Relaxed structures from a DFT study of Cu on Zn's site next to F on O's site in ZnO (P63mc)

They can include metastable forms and reference structures, such as a clean host or a free molecule. Learned potentials proposed many of the starting structures, and made any amorphous part.

A periodic cell (CuFO149Zn149, charge +1, net moment 1 μB), relaxed in HSE06:
300
Lattice="16.2469 0 0 -8.1234 14.0702 0 0 0 15.663" pbc="T T T"
Zn -0.024 1.93 0.009
Zn 3.289 1.913 0.023
Zn -4.872 10.148 0.042
Zn -1.612 10.311 0.001
Zn 8.111 10.266 0.024
Zn 6.44 13.126 0.009
Zn -3.101 13.216 0.042
Cu -6.857 13.34 0.034
O -6.539 13.154 1.901
O -0.005 1.884 1.985
O 3.254 1.88 1.997
O 6.495 1.873 1.978
O 9.747 1.875 1.977
O 12.998 1.876 1.978
O -1.628 4.696 1.98
O 1.624 4.692 1.981
O 4.875 4.69 1.981
O 8.124 4.69 1.978
O 11.373 4.692 1.977
O -3.255 7.516 1.978
O -0.004 7.508 1.978
O 3.248 7.505 1.979
O 6.499 7.503 1.981
O 9.749 7.509 1.978
O -4.885 10.331 1.975
O -1.634 10.324 1.982
O 1.619 10.32 1.978
O 4.872 10.318 1.981
O 8.122 10.312 1.997
O -3.266 13.135 1.975
O -0.013 13.131 1.978
O 3.243 13.132 1.98
O 6.489 13.132 1.986
Zn 8.126 0.939 2.607
Zn 11.372 0.939 2.606
Zn 14.616 0.941 2.614
Zn 1.621 0.963 2.617
Zn 4.877 0.951 2.631
Zn -0.004 3.766 2.615
Zn 3.249 3.766 2.616
Zn 6.5 3.754 2.608
Zn 9.75 3.751 2.604
Zn 12.996 3.752 2.606
Zn -1.628 6.571 2.608
Zn 1.622 6.571 2.606
Zn 4.872 6.567 2.608
Zn 8.122 6.563 2.608
Zn 11.373 6.564 2.607
Zn -3.248 9.383 2.623
Zn -0.002 9.381 2.606
Zn 3.244 9.38 2.606
Zn 6.486 9.373 2.617
Zn 9.739 9.371 2.631
Zn -4.907 12.213 2.575
Zn -1.626 12.191 2.623
Zn 1.618 12.194 2.608
Zn 4.86 12.19 2.615
Zn 8.1 12.185 2.617
O 1.622 0.934 4.59
O 4.87 0.936 4.604
O 8.121 0.938 4.59
O 11.373 0.938 4.59
O 14.623 0.938 4.595
O -0.001 3.753 4.596
O 3.247 3.753 4.598
O 6.497 3.751 4.591
O 9.748 3.752 4.588
O 12.997 3.752 4.59
O -1.63 6.57 4.591
O 1.621 6.568 4.59
O 4.873 6.567 4.591
O 8.124 6.568 4.591
O 11.371 6.568 4.59
O -3.259 9.389 4.598
O -0.006 9.384 4.589
O 3.246 9.382 4.59
O 6.497 9.382 4.598
O 9.748 9.385 4.604
O -4.893 12.205 4.558
O -1.638 12.198 4.598
O 1.618 12.196 4.591
O 4.872 12.195 4.596
O 8.126 12.198 4.59
Zn -0.004 1.879 5.223
Zn 3.245 1.88 5.225
Zn 6.501 1.878 5.222
Zn 9.748 1.877 5.214
Zn 12.995 1.877 5.219
Zn -1.628 4.693 5.218
Zn 1.622 4.695 5.221
Zn 4.875 4.692 5.218
Zn 8.124 4.69 5.214
Zn 11.372 4.69 5.214
Zn -3.254 7.506 5.218
Zn -0.002 7.506 5.215
Zn 3.247 7.505 5.215
Zn 6.497 7.502 5.218
Zn 9.748 7.501 5.222
Zn -4.88 10.334 5.224
Zn -1.626 10.319 5.222
Zn 1.622 10.319 5.215
Zn 4.868 10.318 5.221
Zn 8.117 10.32 5.225
Zn -6.505 13.135 5.237
Zn -3.266 13.129 5.224
Zn -0.004 13.135 5.218
Zn 3.245 13.134 5.218
Zn 6.494 13.134 5.223
O 0.001 1.875 7.208
O 3.245 1.875 7.209
O 6.498 1.875 7.205
O 9.749 1.876 7.2
O 13 1.875 7.204
O -1.625 4.69 7.203
O 1.623 4.69 7.205
O 4.874 4.69 7.202
O 8.124 4.69 7.199
O 11.373 4.69 7.2
O -3.252 7.506 7.202
O -0.002 7.505 7.199
O 3.248 7.505 7.199
O 6.499 7.504 7.202
O 9.748 7.505 7.205
O -4.877 10.329 7.211
O -1.627 10.319 7.205
O 1.623 10.319 7.2
O 4.873 10.319 7.205
O 8.122 10.322 7.209
O -6.499 13.132 7.219
O -3.261 13.129 7.211
O -0.003 13.133 7.202
O 3.249 13.132 7.203
O 6.5 13.132 7.208
Zn 1.622 0.943 7.838
Zn 4.874 0.942 7.824
Zn 8.126 0.94 7.825
Zn 11.373 0.939 7.825
Zn 14.621 0.939 7.833
Zn -0.001 3.754 7.828
Zn 3.249 3.756 7.826
Zn 6.5 3.754 7.824
Zn 9.749 3.752 7.823
Zn 12.997 3.752 7.825
Zn -1.625 6.567 7.823
Zn 1.624 6.568 7.824
Zn 4.872 6.567 7.823
Zn 8.122 6.564 7.824
Zn 11.373 6.563 7.825
Zn -3.25 9.379 7.823
Zn 0.001 9.379 7.824
Zn 3.247 9.38 7.824
Zn 6.495 9.378 7.826
Zn 9.744 9.378 7.824
Zn -1.624 12.195 7.822
Zn 1.624 12.194 7.823
Zn 4.872 12.194 7.828
Zn 8.118 12.194 7.838
Zn -4.879 12.197 7.855
O 1.625 0.939 9.83
O 4.876 0.944 9.815
O 8.126 0.938 9.812
O 11.376 0.938 9.812
O 14.626 0.936 9.823
O 12.999 3.75 9.812
O 0.002 3.75 9.816
O 3.25 3.753 9.813
O 6.5 3.754 9.81
O 9.75 3.751 9.81
O -1.623 6.565 9.81
O 1.625 6.567 9.81
O 4.873 6.567 9.809
O 8.122 6.564 9.81
O 11.374 6.564 9.812
O -3.247 9.377 9.813
O 0.001 9.38 9.81
O 3.249 9.38 9.81
O 6.498 9.379 9.813
O 9.744 9.376 9.816
O -1.621 12.194 9.813
O 1.627 12.193 9.81
O 4.876 12.194 9.816
O 8.123 12.193 9.83
O -4.878 12.197 9.857
Zn -0.003 1.882 10.445
Zn 3.253 1.885 10.435
Zn 6.507 1.882 10.431
Zn 9.752 1.877 10.433
Zn 12.998 1.876 10.436
Zn -1.625 4.69 10.431
Zn 1.626 4.694 10.433
Zn 4.876 4.693 10.431
Zn 8.126 4.688 10.431
Zn 11.374 4.686 10.433
Zn -3.247 7.496 10.43
Zn 0.002 7.503 10.431
Zn 3.249 7.504 10.432
Zn 6.497 7.501 10.431
Zn 9.747 7.493 10.431
Zn -4.874 10.295 10.419
Zn -1.619 10.315 10.428
Zn 1.626 10.317 10.431
Zn 4.871 10.315 10.433
Zn 8.118 10.311 10.435
Zn -6.517 13.143 10.442
Zn -3.229 13.144 10.419
Zn 0.008 13.134 10.43
Zn 3.249 13.133 10.431
Zn 6.492 13.132 10.445
O 0.008 1.874 12.439
O 3.255 1.879 12.429
O 6.507 1.878 12.421
O 9.754 1.875 12.421
O 13.005 1.872 12.426
O -1.624 4.688 12.419
O 1.628 4.691 12.421
O 4.878 4.69 12.419
O 8.129 4.687 12.419
O 11.377 4.686 12.421
O -3.249 7.5 12.419
O 0.001 7.504 12.419
O 3.25 7.504 12.419
O 6.501 7.501 12.419
O 9.75 7.496 12.421
O -4.875 10.305 12.43
O -1.624 10.318 12.419
O 1.625 10.318 12.419
O 4.875 10.315 12.421
O 8.124 10.312 12.429
O -3.238 13.139 12.43
O 0.004 13.134 12.419
O 3.251 13.133 12.419
O 6.505 13.126 12.44
O -6.506 13.136 12.468
Zn -4.864 12.188 12.857
Zn 8.132 0.94 13.042
Zn 11.377 0.937 13.043
Zn 14.624 0.937 13.05
Zn 4.886 0.956 13.036
Zn 9.752 3.75 13.043
Zn 13.001 3.75 13.043
Zn 0.002 3.763 13.04
Zn 3.254 3.765 13.045
Zn 6.503 3.758 13.04
Zn -1.62 6.563 13.038
Zn 1.627 6.569 13.042
Zn 4.873 6.567 13.041
Zn 8.121 6.559 13.04
Zn 11.376 6.558 13.042
Zn -3.234 9.367 13.035
Zn 0.006 9.377 13.041
Zn 3.248 9.377 13.042
Zn 6.49 9.37 13.046
Zn 9.738 9.361 13.036
Zn -1.605 12.188 13.035
Zn 1.63 12.192 13.038
Zn 4.866 12.188 13.04
Zn 1.637 0.963 13.05
Zn 8.108 12.171 13.051
O 4.881 0.947 15.027
O 8.126 0.935 15.031
O 11.379 0.935 15.032
O 14.64 0.928 15.042
O 13.004 3.748 15.031
O 0.002 3.773 15.028
O 3.256 3.764 15.033
O 6.5 3.758 15.028
O 9.751 3.75 15.03
O -1.619 6.568 15.026
O 1.626 6.57 15.029
O 4.871 6.568 15.028
O 8.119 6.562 15.028
O 11.377 6.566 15.031
O -3.238 9.374 15.026
O 0 9.38 15.029
O 3.247 9.377 15.029
O 6.492 9.369 15.033
O 9.744 9.369 15.028
F -4.764 12.131 14.989
O -1.614 12.187 15.026
O 1.626 12.188 15.026
O 4.857 12.182 15.028
O 1.655 0.993 15.068
O 8.092 12.141 15.069
Zn 6.523 1.898 15.658
Zn 9.756 1.876 15.655
Zn 13 1.875 15.657
Zn -1.629 4.699 15.659
Zn 1.631 4.702 15.66
Zn 4.881 4.701 15.659
Zn 8.128 4.687 15.656
Zn 11.377 4.684 15.655
Zn -3.237 7.482 15.658
Zn 0.005 7.504 15.656
Zn 3.249 7.504 15.657
Zn 6.493 7.493 15.659
Zn 9.741 7.472 15.658
Zn 1.627 10.314 15.656
Zn 4.867 10.307 15.66
Zn 0.025 13.132 15.658
Zn 3.24 13.131 15.659

A periodic cell (CuFO149Zn149), relaxed in HSE06:
300
Lattice="16.2469 0 0 -8.1234 14.0702 0 0 0 15.663" pbc="T T T"
Zn -0.018 1.897 0.007
Zn 3.283 1.904 0.031
Zn 6.517 1.895 0.001
Zn 9.749 1.878 0.001
Zn 12.987 1.882 0
Zn -1.63 4.693 0.002
Zn 4.881 4.701 0.004
Zn 8.126 4.688 0.002
Zn 11.371 4.688 0.001
Zn -3.237 7.481 0.002
Zn 6.492 7.492 0.004
Zn 9.74 7.478 0.001
Zn -4.874 10.16 0.049
Zn -1.615 10.312 0.003
Zn 8.115 10.275 0.031
Zn 0.025 13.132 0.002
Zn 3.244 13.134 0.002
Zn 6.471 13.137 0.007
Zn -3.113 13.21 0.049
O -0.011 1.894 1.993
O 3.261 1.887 2.007
O 6.497 1.872 1.985
O 9.744 1.876 1.986
O 12.991 1.879 1.986
O -1.631 4.698 1.987
O 1.625 4.695 1.983
O 4.878 4.692 1.99
O 8.124 4.689 1.987
O 11.37 4.692 1.986
O -3.252 7.511 1.987
O -0.003 7.506 1.985
O 3.249 7.504 1.985
O 6.498 7.499 1.99
O 9.75 7.507 1.985
O -4.872 10.319 1.984
O -1.627 10.319 1.986
O 1.621 10.319 1.985
O 4.87 10.315 1.983
O 8.12 10.302 2.007
O -6.515 13.141 2.019
O -3.25 13.129 1.984
O -0.008 13.131 1.987
O 3.239 13.133 1.987
O 6.478 13.132 1.993
Zn 1.619 0.921 2.583
Zn 4.87 0.942 2.63
Zn 8.123 0.937 2.613
Zn 11.372 0.938 2.611
Zn 14.622 0.937 2.606
Zn -0.002 3.761 2.612
Zn 3.247 3.761 2.617
Zn 6.498 3.752 2.613
Zn 9.748 3.751 2.612
Zn 12.997 3.752 2.611
Zn -1.626 6.57 2.614
Zn 1.624 6.568 2.608
Zn 4.872 6.567 2.614
Zn 8.123 6.566 2.613
Zn 11.373 6.566 2.613
Zn -3.244 9.382 2.627
Zn 0.001 9.379 2.611
Zn 3.247 9.379 2.608
Zn 6.489 9.377 2.617
Zn 9.742 9.381 2.63
Zn -4.922 12.221 2.58
Zn -1.624 12.188 2.627
Zn 1.621 12.192 2.614
Zn 4.865 12.19 2.612
Zn 8.135 12.207 2.583
O 1.623 0.949 4.595
O 4.877 0.935 4.608
O 8.123 0.938 4.597
O 11.369 0.938 4.596
O 14.617 0.941 4.594
O -0.003 3.761 4.598
O 3.25 3.759 4.601
O 6.5 3.751 4.598
O 9.747 3.752 4.597
O 12.995 3.754 4.596
O -1.627 6.57 4.598
O 1.623 6.569 4.594
O 4.873 6.566 4.599
O 8.124 6.565 4.598
O 11.372 6.566 4.597
O -3.25 9.381 4.605
O -0.002 9.381 4.597
O 3.245 9.379 4.594
O 6.492 9.375 4.601
O 9.751 9.378 4.608
O -4.869 12.19 4.587
O -1.626 12.194 4.605
O 1.619 12.194 4.598
O 4.864 12.191 4.598
O 8.113 12.189 4.595
Zn -0.001 1.878 5.208
Zn 3.243 1.878 5.213
Zn 6.501 1.877 5.225
Zn 9.748 1.876 5.221
Zn 12.996 1.876 5.217
Zn -1.628 4.692 5.22
Zn 1.623 4.693 5.22
Zn 4.875 4.691 5.222
Zn 8.123 4.689 5.222
Zn 11.372 4.689 5.221
Zn -3.252 7.503 5.225
Zn 0 7.504 5.221
Zn 3.248 7.504 5.22
Zn 6.498 7.502 5.222
Zn 9.748 7.501 5.225
Zn -4.875 10.328 5.224
Zn -1.624 10.317 5.227
Zn 1.624 10.318 5.221
Zn 4.87 10.318 5.22
Zn 8.118 10.322 5.213
Zn -6.504 13.134 5.187
Zn -3.259 13.127 5.224
Zn -0.001 13.134 5.225
Zn 3.246 13.133 5.22
Zn 6.496 13.131 5.208
O -0.004 1.879 7.198
O 3.251 1.879 7.202
O 6.502 1.877 7.209
O 9.747 1.876 7.207
O 12.994 1.877 7.204
O -1.627 4.692 7.206
O 1.623 4.692 7.206
O 4.876 4.691 7.207
O 8.124 4.689 7.207
O 11.372 4.69 7.207
O -3.25 7.503 7.21
O 0 7.504 7.207
O 3.248 7.504 7.206
O 6.498 7.501 7.207
O 9.748 7.5 7.209
O -4.873 10.319 7.214
O -1.623 10.317 7.211
O 1.624 10.318 7.207
O 4.871 10.317 7.206
O 8.121 10.314 7.202
O -6.497 13.131 7.191
O -3.25 13.13 7.214
O 0 13.133 7.21
O 3.246 13.133 7.206
O 6.493 13.133 7.198
Zn 1.622 0.939 7.807
Zn 4.873 0.942 7.822
Zn 8.125 0.939 7.832
Zn 11.373 0.938 7.829
Zn 14.621 0.938 7.82
Zn -0.001 3.752 7.825
Zn 3.248 3.754 7.825
Zn 6.499 3.754 7.831
Zn 9.748 3.751 7.831
Zn 12.997 3.751 7.829
Zn -1.624 6.565 7.831
Zn 1.625 6.566 7.831
Zn 4.872 6.566 7.831
Zn 8.122 6.564 7.831
Zn 11.373 6.563 7.832
Zn -3.248 9.378 7.829
Zn 0.002 9.378 7.832
Zn 3.249 9.379 7.831
Zn 6.496 9.379 7.825
Zn 9.744 9.378 7.822
Zn -4.88 12.197 7.829
Zn -1.623 12.193 7.829
Zn 1.626 12.193 7.831
Zn 4.873 12.194 7.825
Zn 8.121 12.196 7.807
O 1.624 0.943 9.797
O 4.878 0.942 9.81
O 8.125 0.938 9.819
O 11.373 0.937 9.815
O 14.621 0.938 9.807
O 0.001 3.753 9.811
O 3.249 3.755 9.81
O 6.499 3.753 9.817
O 9.749 3.751 9.817
O 12.998 3.751 9.815
O -1.622 6.564 9.817
O 1.626 6.565 9.817
O 4.873 6.566 9.816
O 8.122 6.564 9.817
O 11.373 6.564 9.819
O -3.245 9.375 9.818
O 0.002 9.378 9.819
O 3.25 9.379 9.817
O 6.495 9.377 9.81
O 9.746 9.374 9.811
O -4.873 12.193 9.829
O -1.619 12.192 9.818
O 1.627 12.192 9.817
O 4.873 12.192 9.811
O 8.118 12.192 9.797
Zn -0.002 1.877 10.431
Zn 3.247 1.879 10.426
Zn 6.502 1.88 10.438
Zn 9.751 1.876 10.441
Zn 13 1.874 10.438
Zn -1.623 4.686 10.438
Zn 1.625 4.688 10.44
Zn 4.872 4.69 10.439
Zn 8.124 4.689 10.44
Zn 11.374 4.687 10.441
Zn -3.247 7.497 10.439
Zn 0.002 7.501 10.441
Zn 3.25 7.503 10.441
Zn 6.497 7.504 10.439
Zn 9.746 7.498 10.438
Zn -4.876 10.301 10.417
Zn -1.62 10.315 10.439
Zn 1.628 10.317 10.441
Zn 4.875 10.318 10.44
Zn 8.119 10.318 10.426
Zn -6.517 13.142 10.408
Zn -3.236 13.141 10.417
Zn 0.007 13.133 10.439
Zn 3.253 13.132 10.438
Zn 6.497 13.133 10.431
O -0.002 1.875 12.413
O 3.257 1.878 12.408
O 6.504 1.877 12.426
O 9.75 1.875 12.427
O 12.998 1.875 12.423
O -1.624 4.687 12.423
O 1.626 4.686 12.426
O 4.875 4.689 12.424
O 8.126 4.688 12.426
O 11.374 4.688 12.427
O -3.248 7.5 12.426
O 0.002 7.502 12.427
O 3.249 7.504 12.426
O 6.499 7.503 12.424
O 9.749 7.498 12.426
O -4.874 10.306 12.421
O -1.624 10.317 12.427
O 1.626 10.317 12.427
O 4.877 10.318 12.426
O 8.125 10.31 12.408
O -6.504 13.135 12.404
O -3.24 13.137 12.421
O 0.004 13.132 12.426
O 3.251 13.132 12.423
O 6.498 13.134 12.413
Zn -4.88 12.197 12.869
Zn 8.128 0.938 13.05
Zn 11.377 0.936 13.05
Zn 14.625 0.936 13.049
Zn 4.874 0.952 13.038
Zn 13 3.748 13.05
Zn 6.499 3.756 13.047
Zn -1.62 6.56 13.047
Zn 4.874 6.565 13.049
Zn 8.12 6.563 13.047
Zn 11.374 6.561 13.05
Zn -3.242 9.372 13.044
Zn 9.735 9.373 13.038
Zn -1.614 12.191 13.044
Zn 1.632 12.192 13.047
Zn 1.627 0.949 13.054
Zn 0.001 3.746 13.052
Zn 3.25 3.749 13.054
Zn 9.75 3.75 13.05
Zn 1.627 6.561 13.051
Zn 0.005 9.376 13.05
Zn 3.254 9.379 13.051
Zn 6.502 9.38 13.054
Zn 4.879 12.195 13.052
Zn 8.115 12.186 13.054
F -4.651 12.065 14.945
O 4.889 0.945 15.029
O 8.124 0.935 15.038
O 11.365 0.939 15.036
O 14.602 0.949 15.032
O 1.664 1.109 15.01
O -0.011 3.773 15.034
O 3.267 3.775 15.037
O 6.503 3.757 15.035
O 9.748 3.752 15.037
O 12.993 3.757 15.036
O -1.619 6.566 15.033
O 1.626 6.566 15.036
O 4.872 6.567 15.034
O 8.12 6.559 15.035
O 11.375 6.566 15.038
O -3.234 9.364 15.033
O 0.003 9.378 15.037
O 3.25 9.378 15.036
O 6.488 9.352 15.037
O 9.749 9.363 15.028
O 7.994 12.074 15.01
O -1.603 12.188 15.033
O 1.627 12.188 15.033
O 4.85 12.192 15.034
Cu -7.013 13.429 15.489
Zn 1.627 4.685 15.657
Zn 0.006 7.5 15.661
Zn 3.25 7.503 15.661
Zn 1.63 10.314 15.661
Zn 4.879 10.318 15.657

A periodic cell (CuFO149Zn149, charge +1, net moment 1 μB), relaxed in DD-r2SCAN (23.1% exact exchange):
300
Lattice="16.1289 0 0 -8.0644 13.968 0 0 0 15.5288" pbc="T T T"
Zn -0.018 1.914 0.007
Zn 3.266 1.902 0.025
Zn -4.84 10.085 0.042
Zn -1.6 10.236 0.003
Zn 8.05 10.189 0.025
Zn 6.397 13.027 0.007
Zn -3.089 13.117 0.042
Cu -6.788 13.231 0.029
O -6.486 13.056 1.889
O -0.002 1.868 1.969
O 3.231 1.865 1.984
O 6.447 1.858 1.963
O 9.677 1.86 1.962
O 12.905 1.861 1.962
O -1.615 4.661 1.965
O 1.612 4.657 1.967
O 4.84 4.655 1.967
O 8.066 4.655 1.963
O 11.292 4.657 1.962
O 6.453 7.448 1.967
O -3.232 7.463 1.964
O -0.005 7.453 1.964
O 3.225 7.45 1.965
O 9.679 7.455 1.963
O -1.623 10.249 1.969
O 1.607 10.245 1.964
O 4.837 10.243 1.967
O 8.064 10.237 1.984
O -4.85 10.258 1.961
O -3.244 13.038 1.961
O -0.015 13.035 1.964
O 3.22 13.036 1.965
O 6.446 13.035 1.97
Zn 4.842 0.942 2.611
Zn 8.067 0.932 2.585
Zn 11.291 0.932 2.583
Zn 14.513 0.933 2.591
Zn 1.611 0.952 2.597
Zn -0.003 3.737 2.592
Zn 3.226 3.738 2.595
Zn 6.454 3.726 2.585
Zn 9.679 3.723 2.581
Zn 12.903 3.724 2.583
Zn -1.617 6.524 2.585
Zn 1.61 6.523 2.583
Zn 4.837 6.519 2.585
Zn 8.064 6.516 2.586
Zn 11.291 6.516 2.585
Zn -3.226 9.316 2.603
Zn -0.003 9.313 2.585
Zn 3.22 9.312 2.583
Zn 6.44 9.305 2.595
Zn 9.67 9.303 2.611
Zn -4.873 12.125 2.562
Zn -1.617 12.103 2.603
Zn 1.606 12.106 2.585
Zn 4.827 12.102 2.592
Zn 8.045 12.096 2.597
O -4.857 12.116 4.528
O 1.611 0.925 4.556
O 4.835 0.928 4.57
O 8.062 0.931 4.553
O 11.291 0.931 4.552
O 14.518 0.93 4.557
O -0.001 3.725 4.559
O 3.223 3.724 4.562
O 6.45 3.723 4.554
O 9.677 3.724 4.55
O 12.903 3.724 4.552
O -1.618 6.523 4.553
O 1.609 6.52 4.552
O 4.838 6.519 4.554
O 8.066 6.52 4.554
O 11.289 6.52 4.553
O -3.237 9.322 4.564
O -0.007 9.316 4.553
O 3.222 9.314 4.552
O 6.45 9.314 4.562
O 9.678 9.317 4.57
O -1.627 12.11 4.564
O 1.606 12.108 4.553
O 4.838 12.106 4.559
O 8.068 12.11 4.556
Zn -0.003 1.865 5.18
Zn 3.221 1.866 5.182
Zn 6.454 1.864 5.178
Zn 9.678 1.863 5.169
Zn 12.902 1.863 5.173
Zn -1.616 4.659 5.173
Zn 1.61 4.661 5.176
Zn 4.84 4.657 5.173
Zn 8.065 4.655 5.169
Zn 11.29 4.655 5.169
Zn 6.45 7.448 5.173
Zn 9.677 7.447 5.178
Zn -3.23 7.452 5.175
Zn -0.003 7.451 5.17
Zn 3.224 7.451 5.169
Zn -1.615 10.244 5.18
Zn 1.61 10.244 5.17
Zn 4.833 10.243 5.176
Zn 8.059 10.245 5.182
Zn -4.844 10.259 5.186
Zn -6.457 13.04 5.199
Zn -3.243 13.033 5.186
Zn -0.004 13.039 5.175
Zn 3.221 13.038 5.173
Zn 6.447 13.038 5.18
O 0.001 1.861 7.15
O 6.451 1.861 7.147
O 9.678 1.862 7.14
O 12.906 1.861 7.144
O -1.614 4.656 7.143
O 1.611 4.656 7.145
O 4.839 4.656 7.143
O 8.065 4.655 7.139
O 11.291 4.655 7.14
O 6.452 7.449 7.143
O -3.228 7.452 7.144
O -0.002 7.451 7.14
O 3.224 7.45 7.139
O 9.678 7.45 7.147
O -1.616 10.245 7.148
O 1.611 10.244 7.14
O 4.837 10.244 7.145
O -0.004 13.037 7.144
O 3.225 13.037 7.143
O 6.453 13.037 7.15
O 3.221 1.861 7.152
O 8.063 10.247 7.152
O -4.842 10.255 7.158
O -6.451 13.036 7.166
O -3.238 13.033 7.158
Zn 1.61 0.936 7.775
Zn 4.839 0.935 7.761
Zn 8.067 0.933 7.759
Zn 11.29 0.932 7.758
Zn 14.515 0.932 7.767
Zn -0.002 3.727 7.761
Zn 3.225 3.729 7.759
Zn 6.453 3.727 7.757
Zn 9.678 3.724 7.756
Zn 12.902 3.724 7.758
Zn -1.613 6.519 7.756
Zn 1.612 6.521 7.756
Zn 4.837 6.519 7.756
Zn 8.063 6.516 7.757
Zn 11.29 6.515 7.759
Zn -3.227 9.311 7.759
Zn 0.001 9.311 7.757
Zn 3.223 9.311 7.756
Zn 6.447 9.31 7.759
Zn 9.673 9.31 7.761
Zn -4.844 12.108 7.797
Zn -1.613 12.107 7.759
Zn 1.612 12.105 7.756
Zn 4.836 12.106 7.761
Zn 8.058 12.105 7.775
O 4.841 0.936 9.737
O 8.067 0.931 9.73
O 11.293 0.931 9.729
O 14.52 0.929 9.741
O 0.001 3.724 9.734
O 3.226 3.727 9.731
O 6.453 3.727 9.729
O 9.679 3.723 9.727
O 12.905 3.722 9.729
O -1.611 6.518 9.728
O 1.613 6.519 9.727
O 4.837 6.519 9.727
O 8.063 6.516 9.729
O 11.291 6.515 9.73
O -3.225 9.31 9.734
O 0.001 9.311 9.728
O 3.225 9.311 9.727
O 6.45 9.31 9.731
O 9.674 9.307 9.737
O -1.611 12.106 9.734
O 1.614 12.104 9.728
O 4.84 12.105 9.734
O 1.613 0.932 9.751
O -4.844 12.108 9.784
O 8.063 12.105 9.751
Zn 3.229 1.872 10.346
Zn 6.461 1.869 10.342
Zn 9.682 1.863 10.344
Zn 12.903 1.862 10.347
Zn -1.614 4.656 10.341
Zn 1.614 4.66 10.343
Zn 4.841 4.659 10.342
Zn 8.068 4.654 10.342
Zn 11.292 4.652 10.344
Zn -3.224 7.441 10.342
Zn 0.002 7.449 10.342
Zn 3.225 7.45 10.342
Zn 6.45 7.446 10.342
Zn 9.676 7.438 10.342
Zn -4.84 10.22 10.337
Zn -1.608 10.24 10.341
Zn 1.614 10.242 10.342
Zn 4.835 10.24 10.343
Zn 8.057 10.235 10.346
Zn -3.206 13.049 10.337
Zn 0.008 13.039 10.342
Zn 3.225 13.037 10.341
Zn -0.005 1.869 10.356
Zn -6.472 13.048 10.36
Zn 6.443 13.037 10.356
O 0.007 1.862 12.335
O 3.232 1.867 12.324
O 6.461 1.865 12.317
O 9.683 1.861 12.317
O 12.911 1.858 12.321
O -1.613 4.655 12.314
O 1.616 4.657 12.316
O 4.843 4.656 12.314
O 8.07 4.653 12.314
O 11.294 4.651 12.317
O -3.226 7.445 12.316
O 0 7.45 12.314
O 3.226 7.449 12.314
O 6.453 7.445 12.314
O 9.679 7.44 12.317
O -4.841 10.232 12.333
O -1.613 10.243 12.316
O 1.613 10.243 12.314
O 4.839 10.24 12.316
O 8.063 10.235 12.324
O -3.217 13.044 12.332
O 0.003 13.038 12.316
O 3.226 13.037 12.314
O 6.455 13.031 12.335
O -6.462 13.043 12.37
Zn -4.832 12.102 12.756
Zn 8.074 0.933 12.931
Zn 11.294 0.929 12.932
Zn 14.518 0.93 12.938
Zn 1.625 0.96 12.94
Zn 4.85 0.951 12.925
Zn 0.001 3.736 12.928
Zn 3.23 3.739 12.934
Zn 6.456 3.731 12.928
Zn 9.681 3.722 12.931
Zn 12.906 3.722 12.932
Zn -1.608 6.515 12.927
Zn 1.614 6.521 12.93
Zn 4.837 6.519 12.929
Zn 8.061 6.511 12.928
Zn 11.293 6.509 12.931
Zn -3.211 9.299 12.925
Zn 0.005 9.309 12.93
Zn 3.224 9.309 12.93
Zn 6.442 9.301 12.934
Zn 9.666 9.291 12.925
Zn -1.594 12.099 12.925
Zn 1.618 12.103 12.927
Zn 4.829 12.099 12.928
Zn 8.045 12.08 12.94
O 4.845 0.94 14.901
O 8.066 0.927 14.905
O 11.298 0.927 14.905
O 14.538 0.918 14.915
O 1.647 0.985 14.938
O 0.002 3.746 14.901
O 3.233 3.738 14.906
O 6.453 3.73 14.902
O 9.681 3.723 14.904
O 12.91 3.72 14.905
O -1.608 6.522 14.9
O 1.613 6.523 14.902
O 4.835 6.52 14.901
O 8.06 6.514 14.902
O 11.295 6.519 14.905
O -3.217 9.311 14.901
O -0.001 9.312 14.902
O 3.222 9.309 14.902
O 6.443 9.299 14.906
O 9.672 9.302 14.901
O 8.035 12.049 14.938
F -4.751 12.055 14.871
O -1.608 12.098 14.901
O 1.612 12.1 14.9
O 4.821 12.093 14.901
Zn 6.474 1.883 15.524
Zn 9.685 1.861 15.52
Zn 12.909 1.859 15.522
Zn 11.295 4.649 15.52
Zn -1.616 4.665 15.525
Zn 1.619 4.668 15.526
Zn 4.846 4.667 15.526
Zn 8.07 4.653 15.522
Zn -3.215 7.432 15.524
Zn 3.225 7.45 15.523
Zn 6.445 7.438 15.526
Zn 9.671 7.419 15.524
Zn 0.004 7.45 15.522
Zn 1.614 10.239 15.522
Zn 4.831 10.231 15.526
Zn 0.021 13.036 15.524
Zn 3.216 13.035 15.525
